Relaxed structures: Cmcm Hf3AlN(001) on Fm-3m K2Se(110)

9 cells of Hf3AlN(001) on 4 of K2Se(110), with [010] along [1-10]; the film is strained by +3.0% and −4.7% in the plane and +0.4% along its normal. The learned potential PET-MAD placed the film on the substrate, for up to three pairs of terminations. DFT then relaxed up to 6 Å on each side of the interface, with the rest of the substrate held and the rest of the film rigid, and the same atoms of each slab alone.

The interface (27 Al, 81 Hf, 56 K, 27 N and 28 Se atoms), relaxed in r2SCAN+rVV10:
219
Lattice="-10.7991 0 0 -5.3996 -15.2722 0 0 0 44.8" pbc="T T F"
K -13.504 -13.501 7.25
K -8.104 -13.501 7.25
K -13.503 -9.406 7.246
K -8.104 -9.406 7.246
K -8.104 -5.865 7.25
K -2.705 -5.865 7.25
K -8.104 -1.77 7.246
K -2.704 -1.77 7.246
Se -10.806 -7.638 7.387
Se -5.407 -7.638 7.387
Se -5.407 -0.002 7.387
Se -0.007 -0.002 7.387
Se -13.506 -11.454 9.844
Se -8.107 -11.454 9.844
Se -8.107 -3.818 9.844
Se -2.707 -3.818 9.844
K -10.803 -13.351 9.959
K -5.404 -13.351 9.959
K -10.803 -9.557 9.963
K -5.403 -9.557 9.963
K -10.803 -5.715 9.959
K -5.404 -5.715 9.959
K -10.803 -1.921 9.963
K -5.403 -1.921 9.963
K -13.499 -13.363 12.611
K -8.099 -13.363 12.611
K -13.499 -9.545 12.611
K -8.099 -9.545 12.611
Se -10.799 -7.636 12.611
Se -5.4 -7.636 12.611
K -8.099 -5.727 12.611
K -2.7 -5.727 12.611
K -8.099 -1.909 12.611
K -2.7 -1.909 12.611
Se -5.4 0 12.611
Se 0 0 12.611
K -10.799 -13.363 15.31
K -5.4 -13.363 15.31
Se -13.499 -11.454 15.31
Se -8.099 -11.454 15.31
K -10.799 -9.545 15.31
K -5.4 -9.545 15.31
K -10.799 -5.727 15.31
K -5.4 -5.727 15.31
Se -8.099 -3.818 15.31
Se -2.7 -3.818 15.31
K -10.799 -1.909 15.31
K -5.4 -1.909 15.31
K -13.499 -13.363 18.01
K -8.099 -13.363 18.01
K -13.499 -9.545 18.01
K -8.099 -9.545 18.01
Se -10.799 -7.636 18.01
Se -5.4 -7.636 18.01
K -8.099 -5.727 18.01
K -2.7 -5.727 18.01
K -8.099 -1.909 18.01
K -2.7 -1.909 18.01
Se -5.4 0 18.01
Se 0 0 18.01
K -10.793 -13.333 20.626
Se -13.46 -11.457 20.648
K -10.793 -9.568 20.635
K -10.793 -5.639 20.628
K -5.394 -1.999 20.621
K -5.375 -13.303 20.748
Se -8.092 -11.453 20.66
K -5.371 -9.617 20.739
Se -8.093 -3.803 20.67
Se -2.699 -3.84 20.67
K -5.411 -5.747 20.811
K -10.81 -1.902 20.811
Se -10.796 -7.532 23.226
Se -5.403 -0.08 23.205
K -8.224 -13.353 23.347
K -8.224 -9.535 23.342
K -13.386 -13.25 23.412
K -13.361 -9.683 23.411
K -2.728 -5.845 23.377
K -2.773 -2.121 23.444
K -8.112 -1.81 23.381
K -8.157 -5.517 23.451
Se -5.317 -15.025 23.591
Se -5.302 -7.942 23.592
Hf -10.97 -14.932 25.831
Hf -10.972 -8.055 25.837
Hf -5.578 -13.203 25.886
Hf -5.576 -9.794 25.88
Hf -5.584 -6.443 25.896
Hf -10.982 -1.276 25.894
Hf -10.971 -11.491 26.036
Hf -10.987 -4.651 25.978
Hf -5.586 -3.067 25.985
N -12.323 -13.219 26.191
N -6.924 -11.499 26.215
N -12.325 -9.772 26.193
N -12.352 -6.38 26.23
N -6.948 -4.756 26.22
N -1.547 -2.966 26.222
N -6.948 -1.339 26.224
N -6.979 -14.872 26.317
N -6.98 -8.129 26.312
Hf -13.785 -11.498 26.695
Hf -2.988 -4.672 26.735
Hf -8.389 -3.053 26.727
Hf -13.732 -14.906 26.794
Hf -8.36 -13.184 26.801
Hf -8.36 -9.818 26.792
Hf -2.935 -8.086 26.795
Hf -8.353 -6.44 26.821
Hf -2.954 -1.287 26.821
Al -9.749 -14.884 28.529
Al -15.112 -13.184 28.496
Hf -11.95 -13.2 28.538
Hf -11.95 -9.794 28.538
Al -4.314 -9.812 28.494
Al -9.746 -8.116 28.528
Hf -11.94 -6.4 28.545
Al -4.32 -6.395 28.511
Al -9.727 -4.712 28.533
Al -4.33 -3.014 28.536
Al -9.716 -1.331 28.508
Hf -6.543 -1.328 28.543
Hf -6.513 -14.893 28.569
Al -9.733 -11.499 28.555
Hf -6.523 -11.498 28.552
Hf -6.516 -8.108 28.566
Hf -6.539 -4.722 28.557
Hf -1.136 -3.002 28.559
Hf -13.855 -14.893 30.357
Hf -8.447 -13.198 30.371
Hf -13.852 -11.498 30.368
Hf -8.446 -9.801 30.372
Hf -3.056 -8.105 30.357
Hf -8.453 -6.415 30.366
Hf -3.051 -4.712 30.374
Hf -8.45 -3.015 30.374
Hf -3.053 -1.312 30.367
N -7.046 -14.892 30.757
N -12.446 -13.195 30.757
N -7.046 -11.498 30.757
N -12.446 -9.801 30.757
N -7.046 -8.104 30.757
N -12.446 -6.407 30.757
N -7.046 -4.71 30.757
N -1.646 -3.013 30.757
N -7.046 -1.316 30.757
Hf -11.044 -14.89 31.135
Hf -5.644 -13.193 31.135
Hf -11.044 -11.496 31.135
Hf -5.644 -9.799 31.135
Hf -11.044 -8.102 31.135
Hf -5.644 -6.405 31.135
Hf -11.044 -4.708 31.135
Hf -5.644 -3.011 31.135
Hf -11.044 -1.314 31.135
Al -15.144 -14.889 32.957
Hf -7.53 -14.888 32.967
Hf -12.93 -13.191 32.967
Al -9.744 -13.192 32.957
Hf -7.53 -11.494 32.967
Al -4.345 -11.495 32.957
Hf -12.93 -9.797 32.967
Al -9.744 -9.798 32.957
Hf -7.53 -8.1 32.967
Al -4.345 -8.101 32.957
Hf -12.93 -6.403 32.967
Al -9.744 -6.404 32.957
Hf -7.53 -4.706 32.967
Al -4.345 -4.708 32.957
Al -9.744 -3.011 32.957
Hf -2.131 -3.01 32.967
Hf -7.53 -1.313 32.967
Al -4.345 -1.314 32.957
Hf -11.035 -14.888 34.789
Hf -5.635 -13.191 34.789
Hf -11.035 -11.494 34.789
Hf -5.635 -9.797 34.789
Hf -11.035 -8.1 34.789
Hf -5.635 -6.404 34.789
Hf -11.035 -4.707 34.789
Hf -5.635 -3.01 34.789
Hf -11.035 -1.313 34.789
N -7.038 -14.888 35.139
N -12.437 -13.191 35.139
N -7.038 -11.494 35.139
N -12.437 -9.797 35.139
N -7.038 -8.101 35.139
N -12.437 -6.404 35.139
N -7.038 -4.707 35.139
N -1.638 -3.01 35.139
N -7.038 -1.313 35.139
Hf -13.852 -14.889 35.568
Hf -8.453 -13.192 35.568
Hf -13.852 -11.495 35.568
Hf -8.453 -9.798 35.568
Hf -3.053 -8.101 35.568
Hf -8.453 -6.404 35.568
Hf -3.053 -4.707 35.568
Hf -8.453 -3.011 35.568
Hf -3.053 -1.314 35.568
Hf -6.53 -14.89 37.253
Hf -11.93 -13.193 37.253
Hf -6.53 -11.496 37.253
Hf -11.93 -9.799 37.253
Hf -6.53 -8.102 37.253
Hf -11.93 -6.405 37.253
Hf -6.53 -4.708 37.253
Hf -1.131 -3.011 37.253
Hf -6.53 -1.314 37.253
Al -9.641 -14.891 37.57
Al -15.041 -13.194 37.57
Al -9.641 -11.497 37.57
Al -4.242 -9.8 37.57
Al -9.641 -8.104 37.57
Al -4.242 -6.407 37.57
Al -9.641 -4.71 37.57
Al -4.242 -3.013 37.57
Al -9.641 -1.316 37.57

The strained slab of Cmcm Hf3AlN(001) alone (27 Al, 81 Hf and 27 N atoms), relaxed in r2SCAN+rVV10:
135
Lattice="-10.7991 0 0 -5.3996 -15.2722 0 0 0 25.6" pbc="T T F"
Hf -10.955 -14.892 6.993
Hf -5.555 -13.195 6.993
Hf -10.955 -11.498 6.993
Hf -5.555 -9.8 6.993
Hf -10.955 -8.104 6.993
Hf -5.555 -6.407 6.993
Hf -10.955 -4.71 6.993
Hf -5.555 -3.013 6.993
Hf -10.955 -1.316 6.993
N -6.919 -14.893 7.219
N -12.319 -13.196 7.219
N -6.919 -11.499 7.219
N -12.319 -9.803 7.219
N -6.919 -8.106 7.219
N -12.319 -6.409 7.219
N -6.919 -4.712 7.219
N -1.52 -3.015 7.219
N -6.919 -1.318 7.219
Hf -13.764 -14.894 7.693
Hf -8.364 -13.197 7.693
Hf -13.764 -11.5 7.693
Hf -8.364 -9.803 7.693
Hf -2.965 -8.106 7.693
Hf -8.364 -6.409 7.693
Hf -2.965 -4.712 7.693
Hf -8.364 -3.015 7.693
Hf -2.965 -1.318 7.693
Al -9.688 -14.895 9.51
Hf -6.525 -14.896 9.545
Al -15.087 -13.198 9.51
Hf -11.924 -13.199 9.545
Al -9.688 -11.501 9.51
Hf -6.525 -11.502 9.545
Hf -11.924 -9.805 9.545
Al -4.288 -9.804 9.51
Al -9.688 -8.108 9.51
Hf -6.525 -8.108 9.545
Hf -11.924 -6.411 9.545
Al -4.288 -6.411 9.51
Al -9.688 -4.714 9.51
Hf -6.525 -4.714 9.545
Al -4.288 -3.017 9.51
Hf -1.125 -3.017 9.545
Al -9.688 -1.32 9.51
Hf -6.525 -1.32 9.545
Hf -13.828 -14.897 11.368
Hf -8.429 -13.2 11.368
Hf -13.828 -11.503 11.368
Hf -8.429 -9.806 11.368
Hf -3.029 -8.109 11.368
Hf -8.429 -6.412 11.368
Hf -3.029 -4.715 11.368
Hf -8.429 -3.018 11.368
Hf -3.029 -1.321 11.368
N -7.022 -14.895 11.751
N -12.422 -13.198 11.751
N -7.022 -11.501 11.751
N -12.422 -9.804 11.751
N -7.022 -8.107 11.751
N -12.422 -6.41 11.751
N -7.022 -4.713 11.751
N -1.623 -3.016 11.751
N -7.023 -1.319 11.751
Hf -11.02 -14.893 12.13
Hf -5.62 -13.196 12.13
Hf -11.02 -11.499 12.13
Hf -5.62 -9.802 12.13
Hf -11.02 -8.105 12.13
Hf -5.62 -6.408 12.13
Hf -11.02 -4.711 12.13
Hf -5.62 -3.014 12.13
Hf -11.02 -1.317 12.13
Al -15.12 -14.892 13.952
Hf -7.507 -14.891 13.961
Hf -12.906 -13.194 13.961
Al -9.721 -13.195 13.952
Hf -7.507 -11.497 13.961
Al -4.321 -11.498 13.952
Hf -12.906 -9.8 13.961
Al -9.721 -9.801 13.952
Hf -7.507 -8.103 13.961
Al -4.321 -8.104 13.952
Hf -12.906 -6.406 13.961
Al -9.721 -6.407 13.952
Hf -7.507 -4.709 13.961
Al -4.321 -4.711 13.952
Al -9.721 -3.014 13.952
Hf -2.107 -3.013 13.961
Hf -7.507 -1.316 13.961
Al -4.321 -1.317 13.952
Hf -11.011 -14.891 15.784
Hf -5.612 -13.194 15.784
Hf -11.011 -11.497 15.784
Hf -5.612 -9.8 15.784
Hf -11.011 -8.104 15.784
Hf -5.612 -6.407 15.784
Hf -11.011 -4.71 15.784
Hf -5.612 -3.013 15.784
Hf -11.011 -1.316 15.784
N -7.014 -14.891 16.134
N -12.414 -13.194 16.134
N -7.014 -11.497 16.134
N -12.414 -9.8 16.134
N -7.014 -8.104 16.134
N -12.414 -6.407 16.134
N -7.014 -4.71 16.134
N -1.615 -3.013 16.134
N -7.014 -1.316 16.134
Hf -13.829 -14.892 16.563
Hf -8.43 -13.195 16.563
Hf -13.829 -11.498 16.563
Hf -8.43 -9.801 16.563
Hf -3.03 -8.104 16.563
Hf -8.43 -6.407 16.563
Hf -3.03 -4.71 16.563
Hf -8.43 -3.014 16.563
Hf -3.03 -1.317 16.563
Hf -6.507 -14.893 18.247
Hf -11.906 -13.196 18.247
Hf -6.507 -11.499 18.247
Hf -11.906 -9.802 18.247
Hf -6.507 -8.105 18.247
Hf -11.906 -6.408 18.247
Hf -6.507 -4.711 18.247
Hf -1.107 -3.014 18.247
Hf -6.507 -1.317 18.247
Al -9.618 -14.894 18.565
Al -15.017 -13.197 18.565
Al -9.618 -11.5 18.565
Al -4.218 -9.803 18.565
Al -9.618 -8.107 18.565
Al -4.218 -6.41 18.565
Al -9.618 -4.713 18.565
Al -4.218 -3.016 18.565
Al -9.618 -1.319 18.565

The interface (27 Al, 81 Hf, 56 K, 27 N and 28 Se atoms), relaxed in r2SCAN+rVV10:
219
Lattice="-10.7991 0 0 -5.3996 -15.2722 0 0 0 44.8" pbc="T T F"
K -13.504 -13.501 7.224
K -8.104 -13.501 7.224
K -13.503 -9.406 7.22
K -8.104 -9.406 7.22
K -8.104 -5.865 7.224
K -2.705 -5.865 7.224
K -8.104 -1.77 7.22
K -2.704 -1.77 7.22
Se -10.806 -7.638 7.361
Se -5.407 -7.638 7.361
Se -5.407 -0.002 7.361
Se -0.007 -0.002 7.361
Se -13.506 -11.454 9.818
Se -8.107 -11.454 9.818
Se -8.107 -3.818 9.818
Se -2.707 -3.818 9.818
K -10.803 -13.351 9.933
K -5.404 -13.351 9.933
K -10.803 -9.557 9.938
K -5.403 -9.557 9.938
K -10.803 -5.715 9.933
K -5.404 -5.715 9.933
K -10.803 -1.921 9.938
K -5.403 -1.921 9.938
K -13.499 -13.363 12.585
K -8.099 -13.363 12.585
K -13.499 -9.545 12.585
K -8.099 -9.545 12.585
Se -10.799 -7.636 12.585
Se -5.4 -7.636 12.585
K -8.099 -5.727 12.585
K -2.7 -5.727 12.585
K -8.099 -1.909 12.585
K -2.7 -1.909 12.585
Se -5.4 0 12.585
Se 0 0 12.585
K -10.799 -13.363 15.285
K -5.4 -13.363 15.285
Se -13.499 -11.454 15.285
Se -8.099 -11.454 15.285
K -10.799 -9.545 15.285
K -5.4 -9.545 15.285
K -10.799 -5.727 15.285
K -5.4 -5.727 15.285
Se -8.099 -3.818 15.285
Se -2.7 -3.818 15.285
K -10.799 -1.909 15.285
K -5.4 -1.909 15.285
K -13.499 -13.363 17.984
K -8.099 -13.363 17.984
K -13.499 -9.545 17.984
K -8.099 -9.545 17.984
Se -10.799 -7.636 17.984
Se -5.4 -7.636 17.984
K -8.099 -5.727 17.984
K -2.7 -5.727 17.984
K -8.099 -1.909 17.984
K -2.7 -1.909 17.984
Se -5.4 0 17.984
Se 0 0 17.984
Se -8.124 -11.5 20.596
Se -13.521 -11.41 20.598
Se -8.118 -3.817 20.582
Se -2.708 -3.818 20.613
K -10.853 -13.361 20.724
K -5.397 -13.335 20.7
K -10.797 -9.57 20.698
K -5.453 -9.549 20.729
K -10.832 -5.725 20.662
K -10.833 -1.908 20.665
K -5.405 -5.703 20.773
K -5.403 -1.934 20.775
K -8.23 -5.832 23.134
K -8.234 -1.798 23.132
K -8.198 -13.604 23.187
K -13.59 -9.309 23.195
K -13.488 -13.148 23.314
K -8.095 -9.765 23.314
K -2.646 -5.689 23.307
K -2.635 -1.956 23.318
Se -5.465 -15.192 23.432
Se -10.865 -7.703 23.425
Se -5.526 -7.498 23.72
Se -5.524 -0.152 23.718
Al -8.383 -12.278 26.141
Al -13.784 -10.658 26.142
Al -3.007 -3.835 26.118
Hf -10.69 -14.059 26.24
Hf -5.285 -8.863 26.24
Hf -10.707 -7.242 26.163
Al -8.408 -5.527 26.248
Al -8.41 -2.127 26.246
Hf -10.704 -0.409 26.165
Al -13.806 -14.049 26.303
Al -8.407 -8.863 26.302
Al -2.972 -7.235 26.257
Hf -5.298 -5.611 26.264
Hf -5.289 -2.043 26.263
Al -2.971 -0.392 26.257
Hf -5.267 -12.324 26.355
Hf -10.662 -10.606 26.357
Hf -10.654 -3.828 26.385
Hf -7.129 -14.015 28.089
Hf -12.518 -12.324 28.086
Hf -7.119 -10.597 28.08
Hf -12.53 -8.908 28.077
Hf -7.127 -7.219 28.124
Hf -12.524 -5.539 28.073
Hf -7.115 -3.825 28.074
Hf -1.727 -2.111 28.062
Hf -7.127 -0.434 28.119
N -5.688 -2.123 28.448
N -11.095 -14.011 28.467
N -5.691 -12.311 28.477
N -11.089 -10.606 28.477
N -5.695 -8.91 28.466
N -11.11 -7.223 28.467
N -5.69 -5.524 28.451
N -11.094 -3.822 28.485
N -0.31 -0.426 28.467
Hf -9.709 -12.327 28.808
Hf -4.308 -10.597 28.804
Hf -4.312 -7.225 28.828
Hf -9.726 -5.557 28.843
Hf -4.31 -3.826 28.777
Hf -9.726 -2.093 28.84
Hf -4.312 -0.423 28.828
Hf -15.127 -14.034 28.855
Hf -9.727 -8.888 28.857
Hf -11.58 -14.004 30.688
Al -8.405 -13.998 30.677
Al -13.808 -12.306 30.674
Hf -6.183 -12.303 30.68
Hf -11.584 -10.616 30.679
Al -8.407 -10.616 30.674
Al -13.805 -8.923 30.675
Hf -6.18 -8.915 30.686
Hf -11.598 -7.217 30.695
Al -8.395 -7.212 30.691
Hf -6.174 -5.513 30.679
Al -3.013 -5.509 30.667
Hf -11.587 -3.823 30.68
Al -8.406 -3.825 30.671
Hf -6.175 -2.135 30.677
Al -3.013 -2.14 30.665
Al -8.395 -0.434 30.69
Hf -0.798 -0.431 30.695
Hf -15.096 -14.007 32.523
Hf -9.696 -12.31 32.523
Hf -4.297 -10.613 32.523
Hf -9.696 -8.916 32.523
Hf -4.297 -7.219 32.523
Hf -9.696 -5.522 32.523
Hf -4.297 -3.825 32.523
Hf -9.696 -2.128 32.523
Hf -4.297 -0.431 32.523
N -11.098 -14.008 32.9
N -5.698 -12.311 32.9
N -11.098 -10.614 32.9
N -5.698 -8.917 32.9
N -11.098 -7.221 32.9
N -5.698 -5.523 32.9
N -11.098 -3.827 32.9
N -5.698 -2.13 32.9
N -0.298 -0.433 32.9
Hf -7.104 -14.006 33.264
Hf -12.503 -12.31 33.264
Hf -7.104 -10.613 33.264
Hf -12.503 -8.916 33.264
Hf -7.104 -7.219 33.264
Hf -12.503 -5.522 33.264
Hf -7.104 -3.825 33.264
Hf -1.704 -2.128 33.264
Hf -7.104 -0.431 33.264
Al -13.763 -14.008 35.126
Hf -10.608 -14.006 35.094
Al -8.364 -12.312 35.126
Hf -5.209 -12.309 35.094
Al -13.763 -10.615 35.126
Hf -10.608 -10.613 35.094
Al -8.364 -8.918 35.126
Hf -5.209 -8.916 35.094
Hf -10.608 -7.219 35.094
Al -2.964 -7.221 35.126
Al -8.364 -5.524 35.126
Hf -5.209 -5.522 35.094
Hf -10.608 -3.825 35.094
Al -2.964 -3.827 35.126
Al -8.364 -2.13 35.126
Hf -5.209 -2.128 35.094
Hf -10.608 -0.431 35.094
Al -2.964 -0.433 35.126
Hf -7.074 -14.005 36.958
Hf -12.473 -12.308 36.958
Hf -7.074 -10.611 36.958
Hf -12.474 -8.914 36.958
Hf -7.074 -7.217 36.958
Hf -12.474 -5.52 36.958
Hf -7.074 -3.823 36.958
Hf -1.674 -2.127 36.958
Hf -7.074 -0.43 36.958
N -11.015 -14.008 37.414
N -5.615 -12.311 37.414
N -11.015 -10.614 37.414
N -5.615 -8.917 37.414
N -11.015 -7.22 37.414
N -5.615 -5.523 37.414
N -11.015 -3.826 37.414
N -5.615 -2.129 37.414
N -0.216 -0.432 37.414
Hf -15.073 -14.009 37.614
Hf -9.674 -12.312 37.614
Hf -4.274 -10.616 37.614
Hf -9.674 -8.919 37.614
Hf -4.274 -7.222 37.614
Hf -9.674 -5.525 37.614
Hf -4.274 -3.828 37.614
Hf -9.674 -2.131 37.614
Hf -4.274 -0.434 37.614

The strained slab of Cmcm Hf3AlN(001) alone (27 Al, 81 Hf and 27 N atoms), relaxed in r2SCAN+rVV10:
135
Lattice="-10.7991 0 0 -5.3996 -15.2722 0 0 0 25.6" pbc="T T F"
Al -13.779 -14.009 7.035
Al -8.38 -12.312 7.035
Al -13.779 -10.615 7.035
Al -8.38 -8.918 7.035
Al -2.98 -7.221 7.035
Al -8.38 -5.524 7.035
Al -2.98 -3.827 7.035
Al -8.38 -2.131 7.035
Al -2.98 -0.434 7.035
Hf -10.656 -14.012 7.33
Hf -5.256 -12.315 7.33
Hf -10.656 -10.618 7.33
Hf -5.256 -8.921 7.33
Hf -10.656 -7.224 7.33
Hf -5.256 -5.527 7.33
Hf -10.656 -3.83 7.33
Hf -5.256 -2.133 7.33
Hf -10.656 -0.436 7.33
Hf -7.16 -14.011 9.023
Hf -12.56 -12.314 9.023
Hf -7.16 -10.617 9.023
Hf -12.56 -8.92 9.023
Hf -7.16 -7.223 9.023
Hf -12.56 -5.526 9.023
Hf -7.16 -3.829 9.023
Hf -1.76 -2.132 9.023
Hf -7.16 -0.435 9.023
N -11.121 -14.008 9.44
N -5.722 -12.311 9.44
N -11.121 -10.614 9.44
N -5.722 -8.917 9.44
N -11.121 -7.22 9.44
N -5.722 -5.523 9.44
N -11.121 -3.827 9.44
N -5.722 -2.13 9.44
N -0.322 -0.433 9.44
Hf -15.127 -14.009 9.799
Hf -9.727 -12.312 9.799
Hf -4.327 -10.616 9.799
Hf -9.727 -8.919 9.799
Hf -4.327 -7.222 9.799
Hf -9.727 -5.525 9.799
Hf -4.327 -3.828 9.799
Hf -9.727 -2.131 9.799
Hf -4.327 -0.434 9.799
Hf -11.61 -14.008 11.635
Al -8.425 -14.008 11.636
Al -13.825 -12.312 11.636
Hf -6.21 -12.312 11.635
Hf -11.61 -10.615 11.635
Al -8.425 -10.615 11.636
Al -13.825 -8.918 11.636
Hf -6.21 -8.918 11.635
Hf -11.61 -7.221 11.635
Al -8.425 -7.221 11.636
Hf -6.21 -5.524 11.635
Al -3.026 -5.524 11.636
Hf -11.61 -3.827 11.635
Al -8.425 -3.827 11.636
Hf -6.21 -2.13 11.635
Al -3.026 -2.13 11.636
Al -8.425 -0.433 11.636
Hf -0.81 -0.433 11.635
Hf -15.13 -14.009 13.476
Hf -9.73 -12.312 13.476
Hf -4.33 -10.615 13.476
Hf -9.73 -8.918 13.476
Hf -4.33 -7.221 13.476
Hf -9.73 -5.525 13.476
Hf -4.33 -3.828 13.476
Hf -9.73 -2.131 13.476
Hf -4.331 -0.434 13.476
N -11.131 -14.011 13.853
N -5.732 -12.314 13.853
N -11.131 -10.617 13.853
N -5.732 -8.92 13.853
N -11.131 -7.223 13.853
N -5.732 -5.526 13.853
N -11.131 -3.829 13.853
N -5.732 -2.132 13.853
N -0.332 -0.435 13.853
Hf -7.138 -14.009 14.217
Hf -12.537 -12.312 14.217
Hf -7.138 -10.615 14.217
Hf -12.537 -8.918 14.217
Hf -7.138 -7.221 14.217
Hf -12.537 -5.524 14.217
Hf -7.138 -3.828 14.217
Hf -1.738 -2.131 14.217
Hf -7.138 -0.434 14.217
Hf -10.642 -14.009 16.047
Hf -5.242 -12.312 16.047
Hf -10.642 -10.615 16.047
Hf -5.242 -8.918 16.047
Hf -10.642 -7.221 16.047
Hf -5.242 -5.524 16.047
Hf -10.642 -3.827 16.047
Hf -5.242 -2.13 16.047
Hf -10.642 -0.433 16.047
Al -13.797 -14.011 16.079
Al -8.397 -12.314 16.079
Al -13.797 -10.617 16.079
Al -8.397 -8.92 16.079
Al -2.998 -7.223 16.079
Al -8.397 -5.526 16.079
Al -2.998 -3.829 16.079
Al -8.397 -2.132 16.079
Al -2.998 -0.436 16.079
Hf -7.108 -14.007 17.912
Hf -12.507 -12.31 17.912
Hf -7.108 -10.614 17.912
Hf -12.507 -8.917 17.912
Hf -7.108 -7.22 17.912
Hf -12.507 -5.523 17.912
Hf -7.108 -3.826 17.912
Hf -1.708 -2.129 17.912
Hf -7.108 -0.432 17.912
N -11.049 -14.01 18.367
N -5.649 -12.313 18.367
N -11.049 -10.616 18.367
N -5.649 -8.919 18.367
N -11.049 -7.222 18.367
N -5.649 -5.525 18.367
N -11.049 -3.829 18.367
N -5.649 -2.132 18.367
N -0.25 -0.435 18.367
Hf -15.107 -14.012 18.567
Hf -9.707 -12.315 18.567
Hf -4.308 -10.618 18.567
Hf -9.707 -8.921 18.567
Hf -4.308 -7.224 18.567
Hf -9.707 -5.527 18.567
Hf -4.308 -3.83 18.567
Hf -9.707 -2.134 18.567
Hf -4.308 -0.437 18.567
